Relaxed structures from a DFT study of a Ga dangling bond (backed by three N) near the interface of Al2O3 on Al0.25Ga0.75N(0001)

They can include metastable forms and reference structures, such as a clean host or a free molecule. Learned potentials proposed many of the starting structures, and made any amorphous part.

A reaction's end (Al71Ga56H6N75O79), relaxed in r2SCAN:
287
Lattice="11.4785 0 0 -0.4415 11.47 0 -0.3357 -0.4538 23.5157" pbc="T T T"
N 3.487 0.888 0.017
N 5.574 3.18 0.039
N 2.525 4.001 0.122
N 10.945 4.796 0.115
N 7.84 5.497 0.067
N 0.796 10.093 0.062
N 0.351 1.684 0.197
N 8.719 2.4 0.151
N 4.708 6.292 0.202
N 6.917 8.595 0.187
N 6.532 0.166 0.317
N 1.731 7.082 0.278
N 10.037 7.846 0.328
N 3.945 9.331 0.256
N 9.109 10.924 0.329
Al 5.17 1.46 0.727
Ga 2.176 2.18 0.723
Ga 10.47 3.008 0.75
Ga 7.345 3.721 0.687
Ga 4.318 4.466 0.766
Ga 1.215 5.255 0.805
Ga 9.567 6.001 0.81
Ga 6.535 6.765 0.78
Al 3.483 7.574 0.844
Ga 2.561 10.625 0.759
Ga 10.951 11.341 0.806
Al 8.279 0.721 0.881
Ga 0.351 8.354 0.852
Ga 8.663 9.094 0.9
Al 5.662 9.838 0.861
N 5.165 1.394 2.672
N 2.145 2.169 2.699
N 10.509 2.97 2.705
N 7.392 3.727 2.687
N 4.309 4.49 2.726
N 6.517 6.798 2.736
N 3.391 7.559 2.731
N 5.655 9.893 2.748
N 2.545 10.669 2.721
N 10.942 11.372 2.75
N 8.234 0.684 2.76
N 1.232 5.304 2.758
N 9.606 6.013 2.765
N 0.388 8.307 2.793
N 8.719 9.092 2.816
Al 6.496 0.185 3.34
Al 3.436 0.933 3.333
Ga 5.632 3.195 3.318
Ga 2.541 3.976 3.342
Ga 3.863 9.364 3.344
Ga 0.358 1.699 3.354
Ga 8.729 2.476 3.354
Ga 10.944 4.746 3.38
Ga 7.826 5.502 3.358
Ga 4.746 6.283 3.351
Al 1.677 7.044 3.373
Ga 10.063 7.807 3.381
Ga 6.947 8.579 3.405
Ga 0.801 10.116 3.396
Ga 9.157 10.892 3.392
N 6.516 0.178 5.241
N 3.398 0.896 5.25
N 0.306 1.721 5.314
N 8.779 2.475 5.315
N 5.641 3.215 5.277
N 2.539 3.975 5.296
N 10.923 4.703 5.342
N 7.807 5.542 5.312
N 4.791 6.314 5.309
N 1.661 7.033 5.271
N 10.03 7.837 5.333
N 3.834 9.385 5.294
N 0.82 10.126 5.343
N 9.167 10.838 5.346
N 6.987 8.56 5.356
Ga 8.281 0.679 5.926
Ga 5.168 1.431 5.896
Ga 2.092 2.19 5.943
Ga 7.411 3.732 5.918
Ga 4.315 4.506 5.888
Ga 1.219 5.253 5.949
Ga 9.602 6.025 5.92
Al 6.527 6.804 5.908
Ga 3.425 7.579 5.913
Ga 0.343 8.323 5.932
Al 8.732 9.085 5.931
Ga 5.628 9.864 5.908
Al 2.549 10.631 5.919
Ga 11.383 -0.083 5.962
Al 10.499 2.956 5.95
N 5.152 1.449 7.844
N 4.268 4.494 7.831
N 6.534 6.804 7.796
N 8.755 9.099 7.83
N 2.571 10.606 7.818
N -0.062 -0.054 7.924
N 8.281 0.704 7.888
N 2.052 2.226 7.923
N 10.493 2.901 7.864
N 7.438 3.697 7.874
N 1.25 5.223 7.925
N 9.617 6.012 7.863
N 3.431 7.621 7.866
N 0.348 8.31 7.88
N 5.582 9.868 7.855
Ga 5.626 3.235 8.439
Ga 4.758 6.298 8.412
Ga 6.963 8.615 8.436
Ga 6.488 0.189 8.483
Ga 3.391 0.921 8.508
Al 0.327 1.687 8.547
Al 8.745 2.446 8.47
Al 2.57 3.968 8.477
Ga 10.906 4.719 8.506
Ga 7.841 5.522 8.469
Ga 1.679 7.05 8.506
Ga 10.06 7.792 8.508
Al 3.855 9.375 8.468
Ga 0.814 10.089 8.521
Ga 9.19 10.884 8.509
N 4.771 6.278 10.332
N 6.429 0.197 10.433
N 8.768 2.46 10.361
N 5.601 3.271 10.377
N 2.652 3.979 10.388
N 7.818 5.536 10.419
N 6.943 8.694 10.371
N 3.858 9.409 10.367
N 3.36 0.891 10.479
N 0.297 1.677 10.502
N 10.877 4.695 10.477
N 1.696 7.026 10.481
N 10.068 7.761 10.456
N 0.871 10.033 10.477
N 9.207 10.892 10.468
Ga 7.4 3.719 10.924
Ga 1.236 5.199 10.891
Ga 8.234 0.681 11.046
Ga 5.112 1.516 11.029
Al 4.38 4.563 10.984
Ga 6.507 6.862 10.957
Ga 3.497 7.594 10.975
Ga 8.75 9.104 11.004
Al 5.597 9.9 10.977
Ga 2.079 2.23 11.068
Al 10.452 2.933 11.053
Al 2.563 10.598 11.116
Ga -0.034 -0.21 11.164
Ga 9.546 6.01 11.18
Ga 0.348 8.257 11.152
H 8.042 0.704 12.577
O 4.736 4.774 12.744
O 1.177 4.992 12.723
O 6.615 7.333 12.724
O 5.376 9.893 12.723
O 4.723 2.039 12.85
O 7.325 3.399 12.763
O 3.883 7.481 12.779
O 9.086 8.964 12.825
O 10.384 3.037 12.876
O -0.097 10.603 12.946
O 2.646 10.797 12.913
H 9.732 0.539 12.999
O 1.858 2.428 12.984
O 9.018 6.11 13.017
O 0.244 7.851 13.049
H 10.474 0.567 13.092
Al 5.674 3.406 13.629
Al 8.172 7.649 13.556
Al 0.507 3.578 13.672
Al 5.342 8.278 13.693
Al 8.741 2.894 13.765
Al 3.992 6.034 13.807
Al 0.849 6.365 13.792
Al 4.216 10.72 13.817
Al 3.303 2.177 13.99
Al 10.608 9.172 13.954
Al 1.173 11.138 14.197
O -0.353 5.345 14.605
O 8.641 1.333 14.664
O 2.414 6.174 14.664
O 5.527 0.417 14.818
O 4.123 3.562 14.84
Al 9.347 5.715 14.811
O 6.981 8.56 14.751
O 5.115 6.771 14.918
O 4.271 9.303 14.865
O 3.067 0.719 15.022
O 0.423 0.791 15.018
O 9.624 7.608 14.993
O 6.654 2.947 15.101
O 9.024 3.97 15.077
O 0.772 9.643 15.145
O 9.48 10.207 15.096
Al 10.141 0.468 15.237
Al 7.015 1.116 15.449
O 0.866 3.347 15.401
O 7.535 5.867 15.54
Al 8.012 9.558 15.838
Al 6.519 7.246 16.016
Al 7.493 4.156 16.195
Al -0.105 4.74 16.34
Al 4.486 0.761 16.358
Al 2.363 6.357 16.432
O 7.257 11.016 16.403
Al 0.559 1.914 16.536
Al 4.352 3.876 16.584
Al 4.038 9.034 16.554
O 2.528 8.104 16.745
O 10.314 1.284 16.768
O 9.757 5.702 16.828
Al 1.001 9.114 16.794
O 0.746 6.146 16.885
Al 9.655 7.484 16.916
O 6.133 1.343 17.049
O 7.998 8.188 16.981
O 3.813 2.284 17.135
O 5.928 4.439 17.24
O 5.317 7.953 17.226
O 3.271 5.122 17.301
O 10.814 8.786 17.312
O 3.943 10.664 17.296
O -0.204 3.408 17.55
O 8.488 3.708 17.674
Al 7.157 0.291 17.931
Al 9.613 2.387 17.943
O 1.509 1.311 17.975
O 1.575 9.808 18.38
O 8.486 1.109 18.642
Al 9.079 5.252 18.562
Al 3.276 2.244 18.818
O 9.724 7.128 18.874
Al 5.067 7.585 18.947
Al 10.271 9.208 18.987
Al 1.517 -0.079 19.102
Al 5.888 4.553 19.062
O 5.894 10.709 19.089
O 2.102 3.59 19.211
Al 2.921 5.223 19.247
O 8.675 10.025 19.212
Al 4.077 10.574 19.216
O -0.636 10.923 19.189
Al 0.274 3.365 19.334
O 4.644 5.924 19.316
O 3.744 8.733 19.272
O 1.684 6.565 19.365
O 3.396 0.534 19.471
O 10.554 2.062 19.478
O 4.787 3.195 19.534
O 10.643 4.847 19.497
Al 1.947 8.368 19.537
Al 9.841 0.393 19.562
O 7.527 5.131 19.578
Al -0.182 6.578 19.699
Al 7.101 9.607 19.724
O 6.496 8.01 19.807
O 0.119 8.432 19.963
O 1.578 -0.34 21.023
O 6.705 1.99 21.219
O 0.539 3.524 21.219
O 3.035 5.039 21.177
O 3.979 10.535 21.194
O 9.285 0.528 21.29
O 3.398 2.206 21.43
Al 5.22 2.851 21.421
O 5.787 4.678 21.421
O 2.046 8.59 21.355
O 8.926 3.766 21.471
Al 7.584 5.048 21.514
O 10.813 6.288 21.462
O 7.222 9.68 21.497
Al 3.177 0.38 21.552
O 8.013 6.844 21.608
O 4.818 7.56 21.6
O 10.01 9.197 21.619
Al 0.468 9.52 21.629
Al 10.585 4.464 21.713
Al 8.325 2.037 21.769
Al 2.23 3.555 21.756
Al 4.461 5.813 21.849
Al 6.619 7.993 21.756
Al 3.669 8.926 21.907
Al 9.623 7.46 22.017
Al 8.736 10.396 22.025
H 0.01 1.208 22.691
H 6.225 -0.306 22.806
H 1.359 6.65 22.772

A reaction's end (Al71Ga56H6N75O79), relaxed in r2SCAN:
287
Lattice="11.4785 0 0 -0.4415 11.47 0 -0.3357 -0.4538 23.5157" pbc="T T T"
N 3.49 0.888 0.019
N 5.576 3.18 0.042
N 2.527 4.002 0.125
N 10.946 4.798 0.114
N 7.841 5.497 0.068
N 0.8 10.094 0.063
N 0.354 1.686 0.198
N 8.72 2.401 0.152
N 4.709 6.292 0.206
N 6.918 8.595 0.187
N 6.534 0.166 0.317
N 1.733 7.084 0.278
N 10.038 7.846 0.327
N 3.946 9.33 0.257
N 9.112 10.924 0.332
Al 5.173 1.461 0.729
Ga 2.18 2.181 0.725
Ga 10.472 3.009 0.749
Ga 7.346 3.722 0.688
Ga 4.32 4.466 0.769
Ga 1.217 5.257 0.804
Ga 9.568 6.003 0.81
Ga 6.537 6.766 0.782
Al 3.484 7.576 0.847
Ga 2.563 10.626 0.762
Ga 10.954 11.342 0.807
Al 8.281 0.722 0.882
Ga 0.352 8.356 0.852
Ga 8.664 9.094 0.901
Al 5.663 9.839 0.862
N 5.167 1.397 2.674
N 2.15 2.172 2.701
N 10.511 2.974 2.704
N 7.393 3.731 2.689
N 4.311 4.495 2.729
N 6.518 6.804 2.738
N 3.393 7.564 2.735
N 5.656 9.898 2.749
N 2.548 10.673 2.724
N 8.235 0.688 2.761
N 1.235 5.309 2.758
N 9.607 6.019 2.764
N 0.389 8.311 2.794
N 8.72 9.096 2.818
N 10.944 11.376 2.75
Al 6.498 0.189 3.342
Al 3.44 0.937 3.338
Ga 5.633 3.197 3.32
Ga 2.543 3.98 3.342
Ga 3.865 9.369 3.349
Ga 0.362 1.703 3.352
Ga 8.731 2.48 3.353
Ga 10.946 4.752 3.377
Ga 7.827 5.508 3.356
Ga 4.748 6.288 3.353
Al 1.678 7.05 3.375
Ga 10.064 7.812 3.383
Ga 6.947 8.585 3.407
Ga 0.804 10.12 3.397
Ga 9.159 10.897 3.393
N 6.519 0.186 5.244
N 3.405 0.903 5.257
N 0.312 1.727 5.311
N 8.782 2.483 5.314
N 5.641 3.218 5.279
N 2.541 3.982 5.296
N 10.926 4.714 5.337
N 7.808 5.554 5.31
N 4.793 6.321 5.311
N 1.662 7.043 5.273
N 10.031 7.847 5.335
N 3.838 9.394 5.303
N 0.823 10.134 5.344
N 9.169 10.846 5.347
N 6.985 8.571 5.36
Ga 8.283 0.688 5.927
Ga 5.175 1.435 5.907
Ga 2.097 2.197 5.944
Al 10.506 2.966 5.941
Ga 7.411 3.743 5.91
Ga 4.317 4.512 5.889
Ga 1.221 5.262 5.948
Ga 9.604 6.033 5.918
Al 6.527 6.814 5.909
Ga 3.426 7.587 5.914
Ga 0.345 8.334 5.936
Al 8.731 9.094 5.933
Ga 5.631 9.877 5.92
Al 2.548 10.639 5.926
Ga 11.386 -0.075 5.961
N 10.506 2.917 7.849
N 4.27 4.503 7.831
N 6.532 6.82 7.798
N 8.751 9.109 7.831
N 2.565 10.616 7.827
N -0.061 -0.042 7.922
N 8.287 0.719 7.89
N 5.165 1.45 7.863
N 2.061 2.234 7.924
N 7.435 3.715 7.86
N 1.254 5.234 7.924
N 9.618 6.021 7.861
N 3.432 7.631 7.866
N 0.347 8.324 7.885
N 5.585 9.889 7.873
Al 8.753 2.474 8.442
Ga 5.63 3.245 8.439
Ga 4.757 6.307 8.413
Ga 6.961 8.628 8.446
Ga 6.509 0.203 8.518
Ga 3.397 0.929 8.515
Al 0.332 1.698 8.54
Al 2.573 3.977 8.478
Ga 10.91 4.731 8.502
Ga 7.839 5.535 8.465
Ga 1.679 7.062 8.504
Ga 10.057 7.802 8.505
Al 3.853 9.385 8.47
Ga 0.806 10.103 8.537
Ga 9.193 10.894 8.505
N 8.788 2.517 10.312
N 4.764 6.287 10.332
N 5.607 3.278 10.377
N 2.655 3.986 10.388
N 7.811 5.554 10.413
N 6.933 8.709 10.383
N 3.849 9.42 10.365
N 6.484 0.218 10.504
N 3.373 0.895 10.488
N 0.304 1.691 10.492
N 10.883 4.715 10.474
N 1.692 7.04 10.478
N 10.06 7.772 10.452
N 0.844 10.055 10.503
N 9.207 10.897 10.46
Ga 7.408 3.734 10.918
Ga 1.24 5.212 10.89
Ga 8.31 0.744 11.039
Ga 5.127 1.525 11.04
Al 10.465 2.951 11.038
Al 4.384 4.569 10.983
Ga 6.498 6.873 10.958
Ga 3.491 7.602 10.979
Ga 8.744 9.114 11.006
Al 5.585 9.911 10.997
Ga 2.086 2.237 11.068
Ga 0.337 8.264 11.145
Al 2.547 10.603 11.113
Ga -0.062 -0.174 11.192
Ga 9.54 6.02 11.171
H 8.516 1 12.544
O 4.742 4.758 12.742
O 1.183 5 12.721
O 6.58 7.342 12.727
O 5.255 9.875 12.727
O 7.34 3.384 12.753
O 3.846 7.449 12.786
O 9.073 8.931 12.825
O 4.742 2.022 12.861
O 10.427 2.995 12.862
O 2.56 10.778 12.909
O 1.876 2.429 12.991
O 8.998 6.101 13.003
O 0.236 7.875 13.047
O -0.264 10.724 12.996
H 6.979 10.603 13.54
Al 5.699 3.393 13.624
Al 8.142 7.629 13.56
H 7.678 10.833 13.595
Al 8.779 2.827 13.725
Al 0.522 3.576 13.671
Al 5.285 8.265 13.706
Al 3.971 5.999 13.812
Al 0.841 6.377 13.786
Al 4.122 10.731 13.859
Al 3.323 2.171 13.991
Al 10.568 9.174 13.955
Al 1.128 11.148 14.183
O -0.358 5.345 14.594
O 8.716 1.298 14.675
O 2.395 6.163 14.673
O 5.554 0.377 14.826
O 4.133 3.561 14.838
Al 9.335 5.69 14.788
O 6.95 8.529 14.768
O 5.087 6.749 14.923
O 4.22 9.29 14.881
O 3.118 0.674 14.985
O 9.026 3.94 15.036
O 9.605 7.59 14.987
O 0.449 0.797 15.073
O 6.672 2.899 15.088
O 0.751 9.642 15.123
O 9.48 10.18 15.132
Al 10.18 0.433 15.293
Al 7.053 1.074 15.443
O 0.865 3.35 15.406
O 7.522 5.837 15.513
Al 7.992 9.531 15.844
Al 6.502 7.21 16.014
Al 7.505 4.123 16.171
Al -0.116 4.735 16.333
Al 4.526 0.749 16.362
Al 2.348 6.347 16.439
O 7.274 11.001 16.428
Al 0.564 1.927 16.564
Al 4.353 3.869 16.583
Al 4.025 9.022 16.575
O 10.335 1.255 16.819
O 9.744 5.682 16.813
O 2.508 8.095 16.753
Al 0.99 9.116 16.778
O 0.732 6.135 16.896
Al 9.649 7.466 16.907
O 6.157 1.336 17.047
O 7.987 8.156 16.983
O 3.82 2.268 17.122
O 5.934 4.425 17.225
O 5.308 7.934 17.227
O 3.268 5.112 17.3
O 10.808 8.776 17.301
O 3.955 10.659 17.307
O -0.205 3.405 17.554
O 8.491 3.693 17.662
Al 7.167 0.288 17.946
O 1.527 1.326 18.001
Al 9.615 2.38 17.96
O 1.57 9.81 18.367
Al 9.077 5.242 18.554
O 8.486 1.111 18.666
Al 3.262 2.231 18.803
O 9.725 7.112 18.861
Al 5.889 4.542 19.047
Al 5.067 7.577 18.95
Al 10.276 9.207 18.974
Al 1.524 -0.084 19.109
O 5.902 10.705 19.1
O 2.103 3.59 19.213
Al 2.926 5.217 19.249
O 8.681 10.019 19.208
Al 4.087 10.571 19.224
O -0.63 10.921 19.188
Al 0.277 3.364 19.341
O 4.649 5.915 19.311
O 3.743 8.73 19.266
O 1.688 6.56 19.364
O 3.403 0.528 19.477
O 10.561 2.061 19.492
O 4.785 3.188 19.525
O 10.64 4.839 19.497
Al 1.945 8.365 19.526
Al 9.849 0.39 19.569
O 7.526 5.118 19.572
Al -0.183 6.571 19.69
Al 7.109 9.598 19.724
O 6.496 8.005 19.809
O 0.118 8.427 19.952
O 1.582 -0.343 21.024
O 6.705 1.987 21.22
O 0.543 3.527 21.223
O 3.039 5.037 21.178
O 3.983 10.528 21.198
O 9.29 0.524 21.295
O 2.045 8.587 21.348
O 3.401 2.204 21.435
Al 5.219 2.849 21.415
O 5.788 4.673 21.424
O 8.926 3.763 21.472
Al 7.584 5.044 21.511
O 10.814 6.287 21.457
O 7.231 9.672 21.497
Al 3.182 0.378 21.553
O 8.014 6.839 21.605
O 4.817 7.556 21.598
O 10.017 9.195 21.621
Al 0.469 9.517 21.629
Al 10.585 4.464 21.712
Al 8.325 2.034 21.769
Al 2.234 3.554 21.758
Al 6.62 7.989 21.757
Al 4.464 5.809 21.853
Al 3.666 8.92 21.908
Al 9.625 7.457 22.015
Al 8.742 10.392 22.029
H 0.013 1.209 22.692
H 6.226 -0.305 22.807
H 1.362 6.652 22.773

A reaction's end (Al71Ga56H6N75O79), relaxed in r2SCAN:
287
Lattice="11.4785 0 0 -0.4415 11.47 0 -0.3357 -0.4538 23.5157" pbc="T T T"
N 3.491 0.888 0.017
N 5.576 3.179 0.041
N 2.528 4 0.123
N 10.948 4.796 0.113
N 7.843 5.496 0.068
N 0.799 10.093 0.062
N 0.356 1.684 0.197
N 8.722 2.399 0.152
N 4.71 6.292 0.204
N 6.919 8.594 0.186
N 6.535 0.165 0.316
N 1.735 7.082 0.277
N 10.04 7.844 0.326
N 3.946 9.33 0.255
N 9.111 10.922 0.331
Al 5.174 1.459 0.728
Ga 2.181 2.18 0.724
Ga 10.475 3.008 0.747
Ga 7.349 3.721 0.688
Ga 4.321 4.466 0.767
Ga 1.219 5.256 0.803
Ga 9.57 6 0.809
Ga 6.538 6.764 0.78
Al 3.486 7.574 0.846
Ga 0.354 8.353 0.85
Ga 2.564 10.625 0.76
Ga 10.955 11.34 0.805
Al 8.282 0.721 0.881
Ga 8.665 9.092 0.9
Al 5.664 9.838 0.859
N 5.173 1.393 2.673
N 2.156 2.169 2.7
N 10.517 2.971 2.702
N 7.398 3.727 2.688
N 4.317 4.491 2.728
N 6.523 6.8 2.736
N 3.399 7.561 2.734
N 5.662 9.895 2.746
N 2.554 10.67 2.722
N 10.95 11.372 2.749
N 8.241 0.684 2.76
N 1.241 5.306 2.757
N 9.613 6.014 2.762
N 0.396 8.307 2.791
N 8.725 9.091 2.817
Al 6.504 0.185 3.341
Al 3.446 0.933 3.338
Ga 0.369 1.7 3.35
Ga 5.639 3.193 3.32
Ga 2.55 3.977 3.342
Ga 3.872 9.366 3.349
Ga 8.737 2.477 3.351
Ga 10.953 4.748 3.376
Ga 7.833 5.504 3.355
Ga 4.753 6.284 3.353
Al 1.685 7.046 3.374
Ga 10.072 7.807 3.379
Ga 6.952 8.581 3.404
Ga 0.811 10.116 3.394
Ga 9.165 10.893 3.39
N 6.529 0.18 5.242
N 3.415 0.897 5.257
N 0.324 1.724 5.308
N 8.793 2.478 5.312
N 5.65 3.212 5.28
N 2.551 3.977 5.296
N 10.937 4.708 5.336
N 7.818 5.547 5.309
N 4.802 6.315 5.311
N 1.674 7.038 5.273
N 10.044 7.838 5.329
N 3.849 9.389 5.302
N 0.837 10.126 5.34
N 9.181 10.839 5.344
N 6.994 8.564 5.356
Ga 8.294 0.682 5.921
Ga 5.186 1.428 5.909
Ga 2.108 2.192 5.944
Al 10.517 2.96 5.939
Ga 7.421 3.736 5.909
Ga 4.327 4.507 5.89
Ga 1.231 5.257 5.948
Ga 9.614 6.026 5.917
Al 6.538 6.808 5.908
Ga 3.437 7.583 5.917
Ga 0.355 8.328 5.935
Al 8.742 9.083 5.922
Ga 5.642 9.871 5.92
Al 2.561 10.633 5.927
Ga -0.076 -0.08 5.952
N 10.52 2.909 7.848
N 4.283 4.496 7.832
N 6.546 6.809 7.796
N 8.765 9.089 7.816
N 2.584 10.609 7.829
N -0.035 -0.049 7.908
N 8.306 0.709 7.882
N 5.181 1.441 7.865
N 2.076 2.228 7.925
N 7.449 3.705 7.86
N 1.267 5.229 7.925
N 9.632 6.011 7.86
N 3.447 7.629 7.871
N 0.362 8.318 7.885
N 5.602 9.882 7.873
Al 8.768 2.462 8.439
Ga 5.643 3.237 8.439
Ga 4.771 6.302 8.412
Ga 6.977 8.618 8.441
Ga 6.53 0.195 8.519
Ga 3.412 0.922 8.517
Al 0.346 1.69 8.538
Al 2.586 3.972 8.479
Ga 10.924 4.722 8.502
Ga 7.854 5.525 8.464
Ga 1.693 7.057 8.507
Ga 10.073 7.791 8.504
Al 3.873 9.382 8.48
Ga 0.826 10.097 8.537
Ga 9.219 10.873 8.47
N 8.802 2.501 10.313
N 4.781 6.283 10.331
N 5.619 3.273 10.378
N 2.667 3.984 10.39
N 7.827 5.538 10.414
N 6.954 8.695 10.378
N 3.877 9.422 10.38
N 9.254 10.856 10.404
N 6.522 0.216 10.504
N 3.39 0.892 10.491
N 0.317 1.683 10.489
N 10.898 4.704 10.475
N 1.709 7.037 10.482
N 10.08 7.755 10.453
N 0.874 10.048 10.505
Ga 7.422 3.718 10.916
Ga 1.253 5.209 10.894
Ga 8.379 0.707 11.008
Ga 5.143 1.522 11.041
Al 10.479 2.941 11.042
Al 4.396 4.567 10.981
Ga 6.517 6.861 10.958
Ga 3.51 7.598 10.981
Ga 8.766 9.1 10.992
Al 5.621 9.905 11.006
Ga 2.097 2.234 11.07
Ga 0.355 8.262 11.148
Al 2.57 10.604 11.128
Ga -0.044 -0.184 11.18
Ga 9.556 6.008 11.173
H 8.835 0.825 12.49
O 7.345 3.347 12.75
O 4.754 4.77 12.738
O 1.181 5.011 12.726
O 6.605 7.323 12.727
O 5.334 9.865 12.745
O 3.866 7.448 12.787
O 9.063 8.964 12.821
O 4.708 2.05 12.864
O 10.422 3.007 12.866
O 2.598 10.793 12.932
O 1.861 2.441 12.985
O 9.013 6.104 13.004
O -0.239 10.725 12.983
H 7.188 0.581 13.05
H 6.497 0.831 13.116
O 0.234 7.886 13.054
Al 5.685 3.408 13.621
Al 8.163 7.64 13.558
Al 8.784 2.829 13.731
Al 0.515 3.585 13.675
Al 5.319 8.243 13.704
Al 3.97 5.997 13.82
Al 0.832 6.385 13.792
Al 4.16 10.672 13.849
Al 10.571 9.204 13.946
Al 3.293 2.196 14.008
Al 1.12 11.19 14.203
O -0.364 5.344 14.598
O 8.656 1.285 14.654
O 2.391 6.18 14.676
O 4.107 3.6 14.84
Al 9.327 5.688 14.795
O 6.957 8.541 14.758
O 5.445 0.367 14.884
O 5.102 6.737 14.922
O 4.232 9.254 14.88
O 0.383 0.821 15.041
O 3.007 0.752 15.04
O 9.01 3.934 15.044
O 9.596 7.592 14.986
O 6.632 2.907 15.094
O 0.741 9.677 15.135
O 9.453 10.188 15.119
Al 10.127 0.444 15.278
Al 6.983 1.081 15.438
O 0.864 3.357 15.408
O 7.52 5.836 15.519
Al 7.983 9.534 15.851
Al 6.503 7.214 16.017
Al 7.484 4.124 16.176
Al -0.12 4.735 16.336
Al 4.447 0.758 16.387
Al 2.334 6.359 16.443
O 7.23 11.001 16.407
Al 0.54 1.921 16.55
Al 4.336 3.887 16.588
Al 4.016 9.021 16.576
O 10.297 1.26 16.806
O 9.737 5.682 16.812
O 2.492 8.106 16.753
Al 0.979 9.135 16.784
O 0.72 6.138 16.9
Al 9.644 7.467 16.905
O 7.978 8.156 16.984
O 6.115 1.337 17.054
O 3.797 2.297 17.145
O 5.92 4.434 17.233
O 5.299 7.933 17.227
O 3.258 5.132 17.309
O 10.796 8.782 17.3
O 3.918 10.653 17.312
O -0.223 3.401 17.549
O 8.472 3.697 17.664
Al 7.138 0.29 17.935
O 1.493 1.317 17.99
Al 9.592 2.379 17.957
O 1.556 9.814 18.377
Al 9.07 5.243 18.553
O 8.463 1.104 18.659
Al 3.275 2.25 18.834
O 9.718 7.112 18.859
Al 5.059 7.577 18.952
Al 10.264 9.206 18.977
Al 1.505 -0.076 19.108
Al 5.885 4.547 19.055
O 5.883 10.7 19.091
O 2.096 3.593 19.217
O 8.666 10.016 19.201
Al 4.066 10.568 19.223
O -0.646 10.919 19.196
Al 0.266 3.355 19.334
Al 2.914 5.225 19.251
O 4.642 5.916 19.321
O 3.732 8.726 19.267
O 1.678 6.563 19.366
O 3.39 0.535 19.474
O 10.537 2.061 19.488
O 4.789 3.191 19.539
O 10.635 4.837 19.495
Al 1.933 8.367 19.528
Al 9.829 0.387 19.563
O 7.522 5.122 19.576
Al -0.19 6.57 19.689
Al 7.094 9.602 19.723
O 6.489 8.007 19.808
O 0.107 8.425 19.953
O 1.572 -0.338 21.026
O 6.703 1.985 21.225
O 0.535 3.517 21.22
O 3.03 5.04 21.18
O 3.971 10.53 21.192
O 9.28 0.521 21.292
O 2.036 8.589 21.348
O 3.395 2.206 21.43
Al 5.221 2.85 21.426
O 5.786 4.675 21.428
O 8.923 3.763 21.473
Al 7.582 5.045 21.514
O 10.809 6.284 21.456
O 7.221 9.675 21.496
Al 3.173 0.379 21.553
O 8.011 6.841 21.606
O 4.813 7.558 21.599
O 10.009 9.195 21.62
Al 0.462 9.52 21.628
Al 10.583 4.461 21.71
Al 8.324 2.033 21.769
Al 2.227 3.555 21.756
Al 6.616 7.99 21.756
Al 4.46 5.811 21.85
Al 3.659 8.921 21.905
Al 9.622 7.456 22.015
Al 8.735 10.392 22.028
H 0.017 1.207 22.691
H 6.228 -0.305 22.806
H 1.365 6.65 22.771
